Relaxed surfaces of MnAs2O6 (P-31m)

Miller indices refer to the conventional cell with roughly a = 4.8 Å, c = 4.7 Å. A slab's termination, or an adsorbate's site, needn't be the most stable one. Unless it was free, the lattice is the bulk crystal's, which may come from another functional.

A (0001) slab with H added as an adsorbate (16 As, 1 H, 8 Mn and 48 O atoms, net moment 1 μB), relaxed in r2SCAN with the first 38 atoms held:
73
Lattice="8.3296 0 0 0 9.618 0 0 0 23.6535" pbc="T T F"
Mn 0 0.002 6.505
Mn 0 4.811 6.505
O 0 2.955 7.135
O 0 7.764 7.135
O 4.165 0.599 7.229
O 1.591 0.93 7.167
O 6.738 0.93 7.167
O 2.567 3.329 7.197
O 5.762 3.329 7.197
O 4.165 5.408 7.229
O 1.591 5.739 7.167
O 6.738 5.739 7.167
O 2.567 8.138 7.197
O 5.762 8.138 7.197
As 1.432 2.429 8.235
As 6.898 2.429 8.235
As 2.819 4.792 8.207
As 5.51 4.792 8.207
As 1.432 7.238 8.235
As 6.897 7.238 8.235
As 2.819 9.601 8.207
As 5.51 9.601 8.207
O 2.627 1.513 9.245
O 5.702 1.513 9.245
O 0 1.758 9.183
O 1.493 3.958 9.236
O 6.837 3.958 9.236
O 2.627 6.322 9.245
O 5.702 6.322 9.245
O 0 6.567 9.183
O 1.493 8.767 9.236
O 6.837 8.767 9.236
O 4.165 4.149 9.287
O 4.165 8.958 9.287
Mn 0 0.028 10.592
Mn 4.165 2.375 10.562
Mn 0 4.837 10.592
Mn 4.165 7.184 10.562
O 4.165 0.615 11.926
O 1.515 0.889 11.916
O 6.814 0.889 11.916
O 0 3.017 11.939
O 2.657 3.291 11.857
O 5.673 3.291 11.857
O 1.531 5.707 11.927
O 6.799 5.707 11.927
O 0 7.881 11.875
O 2.66 8.07 11.931
O 5.669 8.07 11.931
O 4.165 5.486 11.964
As 1.438 2.433 12.904
As 6.891 2.433 12.904
As 2.751 4.796 12.93
As 5.579 4.796 12.93
As 2.756 9.603 12.925
As 5.573 9.603 12.925
As 1.346 7.239 12.957
As 6.984 7.239 12.957
O 2.642 1.513 13.934
O 5.688 1.513 13.934
O 1.582 3.871 13.936
O 6.747 3.871 13.937
O 0 6.638 13.945
O 0 1.766 14.014
O 4.165 4.2 13.968
O 2.577 6.296 14.004
O 5.753 6.296 14.005
O 1.571 8.739 13.956
O 6.759 8.739 13.955
O 4.165 9.038 14.007
H 0 0.792 14.136
Mn 4.165 7.201 14.735
Mn 4.165 2.421 15.133

A (0001) slab with H added as an adsorbate (16 As, 1 H, 8 Mn and 48 O atoms, net moment 1 μB), relaxed in r2SCAN with the first 38 atoms held:
73
Lattice="8.3296 0 0 0 9.618 0 0 0 23.6535" pbc="T T F"
Mn 0 0.002 6.505
Mn 0 4.811 6.505
O 0 2.955 7.135
O 0 7.764 7.135
O 4.165 0.599 7.229
O 1.591 0.93 7.167
O 6.738 0.93 7.167
O 2.567 3.329 7.197
O 5.762 3.329 7.197
O 4.165 5.408 7.229
O 1.591 5.739 7.167
O 6.738 5.739 7.167
O 2.567 8.138 7.197
O 5.762 8.138 7.197
As 1.432 2.429 8.235
As 6.898 2.429 8.235
As 2.819 4.792 8.207
As 5.51 4.792 8.207
As 1.432 7.238 8.235
As 6.897 7.238 8.235
As 2.819 9.601 8.207
As 5.51 9.601 8.207
O 2.627 1.513 9.245
O 5.702 1.513 9.245
O 0 1.758 9.183
O 1.493 3.958 9.236
O 6.837 3.958 9.236
O 2.627 6.322 9.245
O 5.702 6.322 9.245
O 0 6.567 9.183
O 1.493 8.767 9.236
O 6.837 8.767 9.236
O 4.165 4.149 9.287
O 4.165 8.958 9.287
Mn 0 0.028 10.592
Mn 4.165 2.375 10.562
Mn 0 4.837 10.592
Mn 4.165 7.184 10.562
O 2.656 3.295 11.846
O 5.674 3.295 11.846
O 4.165 0.619 11.941
O 1.506 0.884 11.929
O 6.823 0.885 11.929
O 0 3.003 11.908
O 1.531 5.708 11.928
O 6.798 5.708 11.928
O 0 7.887 11.888
O 2.663 8.071 11.932
O 5.666 8.071 11.932
O 4.165 5.486 11.959
As 1.442 2.434 12.881
As 6.888 2.434 12.882
As 2.753 4.801 12.925
As 5.576 4.801 12.924
As 2.751 9.6 12.941
As 5.578 9.6 12.941
As 1.347 7.242 12.965
As 6.982 7.242 12.965
O 2.635 1.524 13.935
O 5.694 1.524 13.935
O 1.577 3.87 13.925
O 6.752 3.871 13.925
O 0 6.629 13.947
O -0.001 1.766 13.996
O 4.165 4.186 13.954
O 2.583 6.281 14.006
O 5.746 6.281 14.006
O 1.604 8.709 13.979
O 6.725 8.708 13.979
O 4.165 9.057 14.024
Mn 4.165 7.214 14.719
H -0.001 2.23 14.848
Mn 4.164 2.413 15.129

A (0001) slab with H added as an adsorbate (16 As, 1 H, 8 Mn and 48 O atoms, net moment 1 μB), relaxed in r2SCAN with the first 38 atoms held:
73
Lattice="8.3296 0 0 0 9.618 0 0 0 23.6535" pbc="T T F"
Mn 0 0.002 6.505
Mn 0 4.811 6.505
O 0 2.955 7.135
O 0 7.764 7.135
O 4.165 0.599 7.229
O 1.591 0.93 7.167
O 6.738 0.93 7.167
O 2.567 3.329 7.197
O 5.762 3.329 7.197
O 4.165 5.408 7.229
O 1.591 5.739 7.167
O 6.738 5.739 7.167
O 2.567 8.138 7.197
O 5.762 8.138 7.197
As 1.432 2.429 8.235
As 6.898 2.429 8.235
As 2.819 4.792 8.207
As 5.51 4.792 8.207
As 1.432 7.238 8.235
As 6.897 7.238 8.235
As 2.819 9.601 8.207
As 5.51 9.601 8.207
O 2.627 1.513 9.245
O 5.702 1.513 9.245
O 0 1.758 9.183
O 1.493 3.958 9.236
O 6.837 3.958 9.236
O 2.627 6.322 9.245
O 5.702 6.322 9.245
O 0 6.567 9.183
O 1.493 8.767 9.236
O 6.837 8.767 9.236
O 4.165 4.149 9.287
O 4.165 8.958 9.287
Mn 0 0.028 10.592
Mn 4.165 2.375 10.562
Mn 0 4.837 10.592
Mn 4.165 7.184 10.562
O 1.535 0.903 11.903
O 6.794 0.885 11.91
O 8.326 3.069 11.87
O 5.662 3.245 11.913
O 2.665 3.259 11.909
O 4.172 5.435 11.947
O 1.543 5.704 11.906
O 6.791 5.694 11.923
O 8.323 7.864 11.859
O 2.653 8.079 11.891
O 5.658 8.057 11.915
O 4.165 0.636 11.978
As 1.347 2.432 12.947
As 6.983 2.414 12.949
As 2.744 4.788 12.908
As 5.589 4.77 12.916
As 1.35 7.236 12.934
As 6.988 7.225 12.949
As 2.719 9.595 12.909
As 5.599 9.583 12.916
O 0.004 1.81 13.927
O 2.646 6.326 13.948
O 0.011 6.607 13.922
O 1.577 8.702 13.939
O 2.58 1.477 13.98
O 5.749 1.46 13.987
O 1.602 3.902 13.953
O 6.722 3.876 13.96
O 4.161 4.239 14.004
O 5.726 6.278 13.985
O 6.737 8.688 13.951
O 4.144 9.028 14.011
Mn 4.168 2.394 14.682
Mn 4.215 7.236 14.704
H 4.815 7.588 16.108

A (0001) slab (16 As, 8 Mn and 48 O atoms), relaxed in r2SCAN with the first 38 atoms held:
72
Lattice="8.3296 0 0 0 9.618 0 0 0 23.6535" pbc="T T F"
Mn 0 0.002 6.505
Mn 0 4.811 6.505
O 0 2.955 7.135
O 0 7.764 7.135
O 4.165 0.599 7.229
O 1.591 0.93 7.167
O 6.738 0.93 7.167
O 2.567 3.329 7.197
O 5.762 3.329 7.197
O 4.165 5.408 7.229
O 1.591 5.739 7.167
O 6.738 5.739 7.167
O 2.567 8.138 7.197
O 5.762 8.138 7.197
As 1.432 2.429 8.235
As 6.898 2.429 8.235
As 2.819 4.792 8.207
As 5.51 4.792 8.207
As 1.432 7.238 8.235
As 6.897 7.238 8.235
As 2.819 9.601 8.207
As 5.51 9.601 8.207
O 2.627 1.513 9.245
O 5.702 1.513 9.245
O 0 1.758 9.183
O 1.493 3.958 9.236
O 6.837 3.958 9.236
O 2.627 6.322 9.245
O 5.702 6.322 9.245
O 0 6.567 9.183
O 1.493 8.767 9.236
O 6.837 8.767 9.236
O 4.165 4.149 9.287
O 4.165 8.958 9.287
Mn 0 0.028 10.592
Mn 4.165 2.375 10.562
Mn 0 4.837 10.592
Mn 4.165 7.184 10.562
O 1.539 0.892 11.91
O 6.791 0.892 11.91
O 0 3.065 11.87
O 2.67 3.257 11.916
O 5.659 3.257 11.916
O 1.536 5.7 11.911
O 6.793 5.7 11.911
O 0 7.877 11.868
O 2.673 8.065 11.917
O 5.657 8.065 11.917
O 4.165 0.645 11.97
O 4.165 5.453 11.972
As 1.346 2.421 12.948
As 6.984 2.421 12.948
As 2.732 4.783 12.92
As 5.597 4.783 12.92
As 1.346 7.231 12.947
As 6.984 7.231 12.947
As 2.733 9.595 12.92
As 5.596 9.595 12.92
O 0 1.804 13.925
O 0 6.617 13.927
O 2.575 1.475 13.987
O 5.755 1.475 13.987
O 1.598 3.883 13.959
O 6.731 3.883 13.959
O 4.165 4.256 14.018
O 2.573 6.282 13.988
O 5.757 6.282 13.988
O 1.599 8.693 13.958
O 6.73 8.693 13.958
O 4.165 9.07 14.019
Mn 4.165 7.215 14.642
Mn 4.165 2.403 14.658

A (0001) slab (16 As, 8 Mn and 48 O atoms), relaxed in HSE06+D4 with the first 38 atoms held:
72
Lattice="8.3296 0 0 0 9.618 0 0 0 23.6535" pbc="T T F"
Mn 0 0.002 6.505
Mn 0 4.811 6.505
O 0 2.955 7.135
O 0 7.764 7.135
O 4.165 0.599 7.229
O 1.591 0.93 7.167
O 6.738 0.93 7.167
O 2.567 3.329 7.197
O 5.762 3.329 7.197
O 4.165 5.408 7.229
O 1.591 5.739 7.167
O 6.738 5.739 7.167
O 2.567 8.138 7.197
O 5.762 8.138 7.197
As 1.432 2.429 8.235
As 6.898 2.429 8.235
As 2.819 4.792 8.207
As 5.51 4.792 8.207
As 1.432 7.238 8.235
As 6.897 7.238 8.235
As 2.819 9.601 8.207
As 5.51 9.601 8.207
O 2.627 1.513 9.245
O 5.702 1.513 9.245
O 0 1.758 9.183
O 1.493 3.958 9.236
O 6.837 3.958 9.236
O 2.627 6.322 9.245
O 5.702 6.322 9.245
O 0 6.567 9.183
O 1.493 8.767 9.236
O 6.837 8.767 9.236
O 4.165 4.149 9.287
O 4.165 8.958 9.287
Mn 0 0.028 10.592
Mn 4.165 2.375 10.562
Mn 0 4.837 10.592
Mn 4.165 7.184 10.562
O 4.165 0.635 11.949
O 1.545 0.898 11.892
O 6.784 0.898 11.892
O 0 3.056 11.852
O 2.661 3.262 11.899
O 5.668 3.262 11.899
O 4.165 5.444 11.949
O 1.545 5.707 11.892
O 6.784 5.707 11.892
O 0 7.865 11.852
O 2.661 8.071 11.899
O 5.668 8.071 11.899
As 1.347 2.422 12.916
As 6.983 2.422 12.916
As 2.734 4.786 12.887
As 5.596 4.786 12.887
As 1.346 7.231 12.917
As 6.983 7.231 12.917
As 2.734 9.596 12.887
As 5.596 9.596 12.887
O 2.571 1.473 13.941
O 5.758 1.473 13.941
O 0 1.813 13.886
O 1.607 3.881 13.918
O 6.722 3.881 13.918
O 2.571 6.282 13.941
O 5.758 6.282 13.941
O 0 6.622 13.886
O 1.607 8.69 13.918
O 6.722 8.69 13.918
O 4.165 4.265 13.973
O 4.165 9.074 13.973
Mn 4.165 2.406 14.604
Mn 4.165 7.215 14.604

A (0001) slab with H added as an adsorbate (16 As, 1 H, 8 Mn and 48 O atoms, net moment 1 μB), relaxed in HSE06+D4 with the first 38 atoms held:
73
Lattice="8.3296 0 0 0 9.618 0 0 0 23.6535" pbc="T T F"
Mn 0 0.002 6.505
Mn 0 4.811 6.505
O 0 2.955 7.135
O 0 7.764 7.135
O 4.165 0.599 7.229
O 1.591 0.93 7.167
O 6.738 0.93 7.167
O 2.567 3.329 7.197
O 5.762 3.329 7.197
O 4.165 5.408 7.229
O 1.591 5.739 7.167
O 6.738 5.739 7.167
O 2.567 8.138 7.197
O 5.762 8.138 7.197
As 1.432 2.429 8.235
As 6.898 2.429 8.235
As 2.819 4.792 8.207
As 5.51 4.792 8.207
As 1.432 7.238 8.235
As 6.897 7.238 8.235
As 2.819 9.601 8.207
As 5.51 9.601 8.207
O 2.627 1.513 9.245
O 5.702 1.513 9.245
O 0 1.758 9.183
O 1.493 3.958 9.236
O 6.837 3.958 9.236
O 2.627 6.322 9.245
O 5.702 6.322 9.245
O 0 6.567 9.183
O 1.493 8.767 9.236
O 6.837 8.767 9.236
O 4.165 4.149 9.287
O 4.165 8.958 9.287
Mn 0 0.028 10.592
Mn 4.165 2.375 10.562
Mn 0 4.837 10.592
Mn 4.165 7.184 10.562
O 2.646 3.297 11.834
O 5.683 3.297 11.834
O 4.165 0.602 11.903
O 1.526 0.895 11.894
O 6.804 0.895 11.894
O 0 3.004 11.925
O 4.165 5.473 11.937
O 1.542 5.711 11.905
O 6.788 5.711 11.905
O 0 7.868 11.854
O 2.649 8.077 11.908
O 5.681 8.077 11.908
As 1.441 2.43 12.872
As 6.888 2.43 12.872
As 2.754 4.796 12.894
As 5.576 4.796 12.895
As 1.348 7.237 12.921
As 6.982 7.237 12.921
As 2.757 9.605 12.89
As 5.573 9.604 12.89
O 2.638 1.51 13.885
O 5.692 1.51 13.885
O 1.591 3.869 13.891
O 6.738 3.869 13.891
O 4.165 4.206 13.915
O 0 6.644 13.9
O 1.579 8.734 13.911
O 6.751 8.734 13.911
O 0 1.773 13.963
O 2.577 6.294 13.952
O 5.753 6.294 13.952
O 4.165 9.042 13.955
H 0 0.813 14.143
Mn 4.165 7.204 14.693
Mn 4.165 2.423 15.131
